Relaxed structures: P6/mmm SrAg5(0001) on P-6m2 LiPd(0001)

3 cells of SrAg5(0001) on 13 of LiPd(0001), with [01-10] along [7-5-20]; the film is strained by +0.9% and +0.9% in the plane and −0.6% along its normal. The learned potential PET-MAD placed the film on the substrate, for up to three pairs of terminations. DFT then relaxed up to 6 Å on each side of the interface, with the rest of the substrate held and the rest of the film rigid, and the same atoms of each slab alone.

The interface (45 Ag, 39 Li, 39 Pd and 9 Sr atoms), relaxed in r2SCAN+rVV10:
132
Lattice="-2.7602 9.5617 0 -6.9005 -7.1713 0 0 0 38.4" pbc="T T F"
Li -5.52 -4.787 7.37
Li -6.9 -2.397 7.37
Li -4.14 -2.397 7.37
Li -8.28 -0.007 7.37
Li -5.52 -0.007 7.37
Li -2.76 -0.007 7.37
Li -6.9 2.384 7.37
Li -4.14 2.384 7.37
Li -1.38 2.384 7.37
Li -5.52 4.774 7.37
Li -2.76 4.774 7.37
Li -4.14 7.165 7.37
Li -2.76 9.555 7.37
Pd -6.901 -5.583 9.277
Pd -5.521 -3.193 9.277
Pd -6.901 -0.803 9.277
Pd -4.141 -0.803 9.277
Pd -1.38 -0.803 9.277
Pd -8.281 1.588 9.277
Pd -5.521 1.588 9.277
Pd -2.76 1.588 9.277
Pd -6.901 3.978 9.277
Pd -4.141 3.978 9.277
Pd -1.38 3.978 9.277
Pd -5.521 6.369 9.277
Pd -2.76 6.369 9.277
Li -5.517 -4.782 11.333
Li -6.897 -2.391 11.333
Li -4.137 -2.391 11.333
Li -8.277 -0.001 11.333
Li -5.517 -0.001 11.333
Li -2.757 -0.001 11.333
Li -9.658 2.39 11.333
Li -6.897 2.39 11.333
Li -4.137 2.39 11.333
Li -1.377 2.39 11.333
Li -5.517 4.78 11.333
Li -2.757 4.78 11.333
Li -4.137 7.171 11.333
Pd -5.526 -3.195 13.34
Pd -6.895 3.974 13.339
Pd -5.512 6.379 13.319
Pd -6.904 -5.586 13.373
Pd -6.897 -0.797 13.383
Pd -4.141 -0.786 13.356
Pd -1.379 -0.784 13.363
Pd -8.28 1.592 13.388
Pd -5.511 1.593 13.385
Pd -2.757 1.596 13.392
Pd -4.117 3.979 13.354
Pd -1.372 3.979 13.381
Pd -2.744 6.375 13.364
Li -4.183 -2.388 15.313
Li -5.487 4.776 15.306
Li -4.111 7.217 15.347
Li -5.508 -4.84 15.379
Li -6.891 2.369 15.43
Li -6.886 -2.403 15.451
Li -8.261 0.017 15.476
Li -5.55 0.004 15.454
Li -2.817 0.004 15.465
Li -4.141 2.43 15.488
Li -1.38 2.378 15.472
Li -2.723 4.83 15.451
Li -2.777 9.534 15.487
Pd -5.525 6.413 17.177
Pd -5.48 -3.31 17.344
Pd -6.767 3.988 17.344
Pd -4.246 -0.889 17.448
Pd -4.077 4.103 17.447
Pd -6.864 -5.626 17.505
Pd -1.494 -0.757 17.5
Pd -5.487 1.58 17.522
Pd -1.342 3.966 17.525
Pd -2.799 6.508 17.483
Pd -6.938 -0.843 17.557
Pd -8.221 1.631 17.566
Pd -2.785 1.623 17.587
Ag -7.819 3.655 19.731
Ag -5.867 -2.374 19.752
Ag -3.318 -0.089 19.78
Ag -4.322 2.825 19.756
Ag -2.005 5.395 19.774
Ag -2.932 8.508 19.794
Sr -5.344 6.104 19.928
Sr -6.659 0.648 20.14
Sr -1.143 2.251 20.119
Ag -5.288 -4.166 21.982
Ag -4.576 -1.399 22.03
Ag -6 3.406 21.985
Ag -3.248 4.187 22.023
Ag -7.363 -2.182 22.097
Ag -1.832 -0.627 22.06
Ag -3.906 1.389 22.109
Ag -8.758 2.587 22.107
Ag -2.55 6.948 22.074
Ag -5.737 -2.609 24.313
Ag -3.457 -0.22 24.328
Ag -4.402 3.008 24.312
Ag -7.574 3.807 24.306
Ag -2.087 5.354 24.328
Ag -2.997 8.553 24.336
Sr -6.68 0.587 24.418
Sr -1.159 2.182 24.411
Sr -5.287 6.179 24.354
Ag -5.296 -4.191 26.599
Ag -7.366 -2.196 26.599
Ag -4.609 -1.4 26.6
Ag -1.846 -0.602 26.599
Ag -3.916 1.387 26.599
Ag -8.749 2.584 26.6
Ag -5.986 3.382 26.599
Ag -3.228 4.177 26.6
Ag -2.536 6.965 26.599
Ag -5.756 -2.593 28.843
Ag -3.453 -0.202 28.843
Ag -4.376 2.985 28.843
Ag -7.593 3.782 28.843
Ag -2.073 5.376 28.843
Ag -2.996 8.563 28.843
Sr -6.674 0.594 28.967
Sr -1.154 2.187 28.967
Sr -5.294 6.172 28.967
Ag -5.301 -4.186 31.079
Ag -7.371 -2.193 31.08
Ag -4.612 -1.397 31.079
Ag -1.851 -0.6 31.08
Ag -3.921 1.392 31.079
Ag -8.753 2.587 31.079
Ag -5.991 3.384 31.08
Ag -3.232 4.18 31.079
Ag -2.541 6.969 31.079

The strained slab of P6/mmm SrAg5(0001) alone (45 Ag and 9 Sr atoms), relaxed in r2SCAN+rVV10:
54
Lattice="-2.7602 9.5617 0 -6.9005 -7.1713 0 0 0 25.6" pbc="T T F"
Ag -5.714 -2.607 7.14
Ag -3.5 -0.194 7.14
Ag -4.334 2.97 7.14
Ag -7.641 3.79 7.14
Ag -2.12 5.383 7.14
Ag -2.953 8.548 7.14
Sr -6.677 0.591 7.38
Sr -1.157 2.185 7.38
Sr -5.297 6.169 7.38
Ag -5.297 -4.19 9.425
Ag -7.367 -2.198 9.416
Ag -4.607 -1.401 9.425
Ag -1.847 -0.604 9.416
Ag -3.917 1.388 9.425
Ag -8.747 2.583 9.425
Ag -5.987 3.38 9.416
Ag -3.227 4.177 9.425
Ag -2.537 6.965 9.425
Ag -5.739 -2.602 11.693
Ag -3.474 -0.203 11.693
Sr -6.676 0.59 11.748
Sr -1.156 2.184 11.748
Ag -4.358 2.976 11.693
Ag -7.614 3.781 11.693
Ag -2.093 5.374 11.693
Sr -5.296 6.168 11.748
Ag -2.978 8.554 11.693
Ag -5.294 -4.193 13.965
Ag -7.365 -2.198 13.965
Ag -4.607 -1.403 13.966
Ag -1.844 -0.604 13.965
Ag -3.914 1.385 13.965
Ag -8.747 2.581 13.966
Ag -5.984 3.38 13.965
Ag -3.227 4.175 13.966
Ag -2.534 6.963 13.965
Ag -5.755 -2.595 16.209
Ag -3.451 -0.204 16.209
Ag -4.375 2.983 16.209
Ag -7.592 3.78 16.209
Ag -2.071 5.374 16.209
Ag -2.994 8.56 16.209
Sr -6.673 0.592 16.332
Sr -1.152 2.185 16.332
Sr -5.292 6.169 16.332
Ag -5.3 -4.188 18.445
Ag -7.37 -2.196 18.446
Ag -4.611 -1.4 18.445
Ag -1.849 -0.602 18.446
Ag -3.92 1.389 18.445
Ag -8.751 2.585 18.445
Ag -5.99 3.382 18.446
Ag -3.231 4.178 18.445
Ag -2.539 6.967 18.445

The interface (45 Ag, 39 Li, 39 Pd and 9 Sr atoms), relaxed in r2SCAN+rVV10:
132
Lattice="-2.7602 9.5617 0 -6.9005 -7.1713 0 0 0 38.4" pbc="T T F"
Li -5.52 -4.787 7.371
Li -6.9 -2.397 7.371
Li -4.14 -2.397 7.371
Li -8.28 -0.007 7.371
Li -5.52 -0.007 7.371
Li -2.76 -0.007 7.371
Li -6.9 2.384 7.371
Li -4.14 2.384 7.371
Li -1.38 2.384 7.371
Li -5.52 4.774 7.371
Li -2.76 4.774 7.371
Li -4.14 7.165 7.371
Li -2.76 9.555 7.371
Pd -6.901 -5.583 9.278
Pd -5.521 -3.193 9.278
Pd -6.901 -0.803 9.278
Pd -4.141 -0.803 9.278
Pd -1.38 -0.803 9.278
Pd -8.281 1.588 9.278
Pd -5.521 1.588 9.278
Pd -2.76 1.588 9.278
Pd -6.901 3.978 9.278
Pd -4.141 3.978 9.278
Pd -1.38 3.978 9.278
Pd -5.521 6.369 9.278
Pd -2.76 6.369 9.278
Li -5.517 -4.782 11.334
Li -6.897 -2.391 11.334
Li -4.137 -2.391 11.334
Li -8.277 -0.001 11.334
Li -5.517 -0.001 11.334
Li -2.757 -0.001 11.334
Li -9.658 2.39 11.334
Li -6.897 2.39 11.334
Li -4.137 2.39 11.334
Li -1.377 2.39 11.334
Li -5.517 4.78 11.334
Li -2.757 4.78 11.334
Li -4.137 7.171 11.334
Pd -6.899 -5.58 13.357
Pd -5.508 -3.179 13.357
Pd -6.895 -0.797 13.384
Pd -4.124 -0.795 13.359
Pd -1.368 -0.801 13.379
Pd -8.275 1.587 13.364
Pd -5.512 1.586 13.358
Pd -2.756 1.599 13.355
Pd -6.882 3.976 13.357
Pd -4.126 3.988 13.38
Pd -1.372 3.992 13.364
Pd -5.504 6.373 13.367
Pd -2.751 6.375 13.4
Li -5.511 -4.771 15.341
Li -4.091 -2.356 15.424
Li -5.49 -0.033 15.431
Li -2.738 0.068 15.425
Li -6.913 2.339 15.419
Li -9.619 2.393 15.448
Li -4.203 2.404 15.425
Li -1.43 2.443 15.415
Li -6.922 -2.42 15.456
Li -8.277 0.024 15.502
Li -5.533 4.833 15.452
Li -2.747 4.788 15.501
Li -4.157 7.185 15.496
Pd -6.921 -5.491 17.302
Pd -5.431 -3.201 17.334
Pd -6.938 3.923 17.319
Pd -6.851 -0.832 17.449
Pd -1.37 -0.72 17.444
Pd -2.784 1.679 17.447
Pd -4.187 3.982 17.447
Pd -4.068 -0.794 17.464
Pd -5.557 1.547 17.458
Pd -2.766 6.394 17.524
Pd -8.289 1.6 17.637
Pd -1.376 4.011 17.639
Pd -5.508 6.386 17.632
Ag -6.537 -6.056 19.826
Ag -6.199 -3.17 19.836
Ag -8.113 -1.157 19.809
Ag -5.403 -0.275 19.773
Ag -2.562 0.311 19.766
Ag -4.514 2.495 19.77
Ag -6.644 4.686 19.809
Ag -3.921 5.285 19.812
Ag -3.184 7.992 19.817
Sr -3.265 -2.306 21.749
Sr -7.346 1.672 21.724
Sr -1.861 3.206 21.718
Ag -0.936 0.042 22.043
Ag -4.165 0.86 22.015
Ag -5.059 4.05 22.038
Ag -5.539 -4.719 22.052
Ag -6.472 -1.51 22.051
Ag -2.778 6.429 22.083
Ag -6.685 -5.918 24.291
Ag -6 -3.122 24.292
Ag -8.066 -1.131 24.314
Ag -5.307 -0.329 24.289
Ag -2.551 0.465 24.285
Ag -4.611 2.453 24.282
Ag -6.686 4.444 24.294
Ag -3.937 5.245 24.308
Ag -3.242 8.034 24.306
Ag -5.538 -4.716 26.564
Sr -3.238 -2.325 26.564
Ag -6.458 -1.529 26.564
Ag -0.938 0.065 26.564
Ag -4.158 0.861 26.564
Sr -7.378 1.659 26.564
Sr -1.858 3.253 26.564
Ag -5.078 4.049 26.564
Ag -2.778 6.439 26.564
Ag -6.691 -5.912 28.832
Ag -6.003 -3.125 28.835
Ag -8.066 -1.131 28.833
Ag -5.311 -0.334 28.832
Ag -2.546 0.463 28.833
Ag -4.622 2.453 28.835
Ag -6.686 4.447 28.833
Ag -3.931 5.243 28.832
Ag -3.242 8.031 28.835
Sr -3.238 -2.322 30.884
Sr -7.378 1.662 30.884
Sr -1.858 3.256 30.884
Ag -5.544 -4.713 31.122
Ag -6.459 -1.522 31.122
Ag -0.938 0.071 31.122
Ag -4.164 0.864 31.122
Ag -5.079 4.055 31.122
Ag -2.784 6.442 31.122

The strained slab of P6/mmm SrAg5(0001) alone (45 Ag and 9 Sr atoms), relaxed in r2SCAN+rVV10:
54
Lattice="-2.7602 9.5617 0 -6.9005 -7.1713 0 0 0 25.6" pbc="T T F"
Ag -6.687 -5.905 7.139
Ag -5.997 -3.116 7.139
Ag -5.307 -0.327 7.139
Ag -4.617 2.461 7.139
Ag -3.927 5.251 7.139
Ag -3.237 8.039 7.139
Ag -8.067 -1.124 7.151
Ag -2.547 0.47 7.151
Ag -6.687 4.454 7.151
Sr -3.237 -2.319 9.191
Sr -7.377 1.665 9.191
Sr -1.856 3.258 9.191
Ag -5.561 -4.704 9.371
Ag -6.433 -1.529 9.371
Ag -0.912 0.065 9.371
Ag -4.181 0.874 9.371
Ag -5.053 4.049 9.371
Ag -2.8 6.451 9.371
Ag -6.685 -5.906 11.626
Ag -5.995 -3.117 11.626
Ag -8.066 -1.125 11.617
Ag -5.305 -0.328 11.626
Ag -2.545 0.469 11.617
Ag -4.615 2.461 11.626
Ag -6.685 4.453 11.617
Ag -3.925 5.25 11.626
Ag -3.235 8.039 11.626
Ag -5.534 -4.711 13.888
Sr -3.234 -2.32 13.888
Ag -6.454 -1.524 13.888
Ag -0.933 0.069 13.888
Ag -4.154 0.866 13.888
Sr -7.374 1.664 13.888
Sr -1.854 3.257 13.888
Ag -5.074 4.053 13.888
Ag -2.774 6.444 13.888
Ag -6.687 -5.907 16.155
Ag -5.998 -3.12 16.159
Ag -8.062 -1.126 16.157
Ag -5.307 -0.33 16.155
Ag -2.542 0.468 16.157
Ag -4.618 2.458 16.159
Ag -6.682 4.452 16.157
Ag -3.926 5.248 16.155
Ag -3.238 8.035 16.159
Sr -3.234 -2.317 18.207
Sr -7.374 1.667 18.207
Sr -1.854 3.261 18.207
Ag -5.54 -4.708 18.446
Ag -6.454 -1.517 18.445
Ag -0.934 0.076 18.445
Ag -4.159 0.869 18.446
Ag -5.074 4.06 18.445
Ag -2.779 6.447 18.446

The interface (45 Ag, 39 Li, 39 Pd and 9 Sr atoms), relaxed in r2SCAN+rVV10:
132
Lattice="-2.7602 9.5617 0 -6.9005 -7.1713 0 0 0 38.4" pbc="T T F"
Pd -6.9 -5.582 7.377
Pd -5.52 -3.192 7.377
Pd -6.9 -0.801 7.377
Pd -4.14 -0.801 7.377
Pd -1.38 -0.801 7.377
Pd -8.281 1.589 7.377
Pd -5.52 1.589 7.377
Pd -2.76 1.589 7.377
Pd -6.9 3.98 7.377
Pd -4.14 3.98 7.377
Pd -1.38 3.98 7.377
Pd -5.52 6.37 7.377
Pd -2.76 6.37 7.377
Li -5.523 -4.788 9.355
Li -6.903 -2.397 9.355
Li -4.143 -2.397 9.355
Li -8.283 -0.007 9.355
Li -5.523 -0.007 9.355
Li -2.762 -0.007 9.355
Li -6.903 2.383 9.355
Li -4.143 2.383 9.355
Li -1.382 2.383 9.355
Li -5.523 4.774 9.355
Li -2.762 4.774 9.355
Li -4.143 7.164 9.355
Li -2.762 9.555 9.355
Pd -6.898 -5.576 11.441
Pd -5.518 -3.185 11.441
Pd -6.898 -0.795 11.441
Pd -4.138 -0.795 11.441
Pd -1.377 -0.795 11.441
Pd -8.278 1.596 11.441
Pd -5.518 1.596 11.441
Pd -2.757 1.596 11.441
Pd -6.898 3.986 11.441
Pd -4.138 3.986 11.441
Pd -1.377 3.986 11.441
Pd -5.518 6.376 11.441
Pd -2.757 6.376 11.441
Li -5.527 -4.774 13.447
Li -0.006 0.01 13.445
Li -1.386 2.397 13.447
Li -6.922 -2.367 13.461
Li -4.147 -2.382 13.471
Li -8.283 0.01 13.463
Li -5.523 0.008 13.463
Li -2.771 -0.013 13.466
Li -6.872 2.408 13.457
Li -4.139 2.397 13.469
Li -5.519 4.8 13.462
Li -2.77 4.791 13.461
Li -4.142 7.175 13.462
Pd -6.9 -5.57 15.514
Pd -5.559 -3.181 15.488
Pd -6.882 -0.767 15.529
Pd -4.157 -0.8 15.548
Pd -1.345 -0.813 15.506
Pd -8.249 1.64 15.467
Pd -5.492 1.573 15.54
Pd -2.734 1.56 15.499
Pd -6.898 4.027 15.497
Pd -4.144 3.984 15.526
Pd -1.407 3.963 15.505
Pd -5.514 6.388 15.545
Pd -2.749 6.379 15.529
Li -7.102 -2.296 17.438
Li -8.282 0.211 17.421
Li -6.735 2.519 17.437
Li -5.592 -4.755 17.536
Li -4.317 -2.493 17.464
Li -2.723 -0.178 17.468
Li -3.969 2.34 17.46
Li -9.6 2.423 17.494
Li -5.487 4.774 17.546
Li -2.787 4.853 17.522
Li -1.374 2.337 17.572
Li -4.178 7.141 17.587
Li -5.506 0.014 17.924
Ag -8.353 -0.704 19.75
Ag -2.866 0.983 19.741
Ag -7.708 2.119 19.733
Ag -4.947 2.938 19.736
Ag -3.53 8.532 19.749
Ag -6.227 -2.652 19.756
Ag -3.492 -1.803 19.751
Ag -2.12 3.709 19.754
Ag -6.947 4.94 19.755
Sr -6.967 -5.428 21.749
Sr -4.208 5.725 21.749
Sr -5.599 0.151 21.83
Ag -4.66 -3.033 22.025
Ag -7.867 -2.261 22.02
Ag -2.358 -0.63 22.023
Ag -8.83 0.936 22.014
Ag -3.318 2.553 22.017
Ag -6.516 3.329 22.014
Ag -3.518 -1.839 24.247
Ag -8.351 -0.651 24.244
Ag -2.833 0.952 24.248
Ag -7.664 2.137 24.241
Ag -2.144 3.736 24.245
Ag -6.972 4.928 24.248
Ag -6.278 -2.642 24.262
Ag -4.907 2.939 24.26
Ag -3.52 8.519 24.263
Sr -6.972 -5.427 26.503
Ag -4.672 -3.038 26.503
Ag -7.892 -2.241 26.503
Ag -2.372 -0.647 26.503
Sr -5.592 0.15 26.503
Ag -8.812 0.946 26.503
Ag -3.292 2.54 26.503
Ag -6.512 3.337 26.503
Sr -4.212 5.728 26.503
Ag -6.28 -2.64 28.771
Ag -3.524 -1.843 28.77
Ag -8.356 -0.649 28.774
Ag -2.836 0.944 28.774
Ag -7.665 2.141 28.77
Ag -4.9 2.938 28.771
Ag -2.144 3.735 28.77
Ag -6.976 4.928 28.774
Ag -3.52 8.516 28.771
Sr -6.972 -5.424 30.823
Sr -5.592 0.154 30.823
Sr -4.212 5.731 30.823
Ag -4.672 -3.031 31.061
Ag -7.898 -2.238 31.061
Ag -2.377 -0.644 31.061
Ag -8.813 0.953 31.061
Ag -3.292 2.547 31.061
Ag -6.518 3.34 31.061
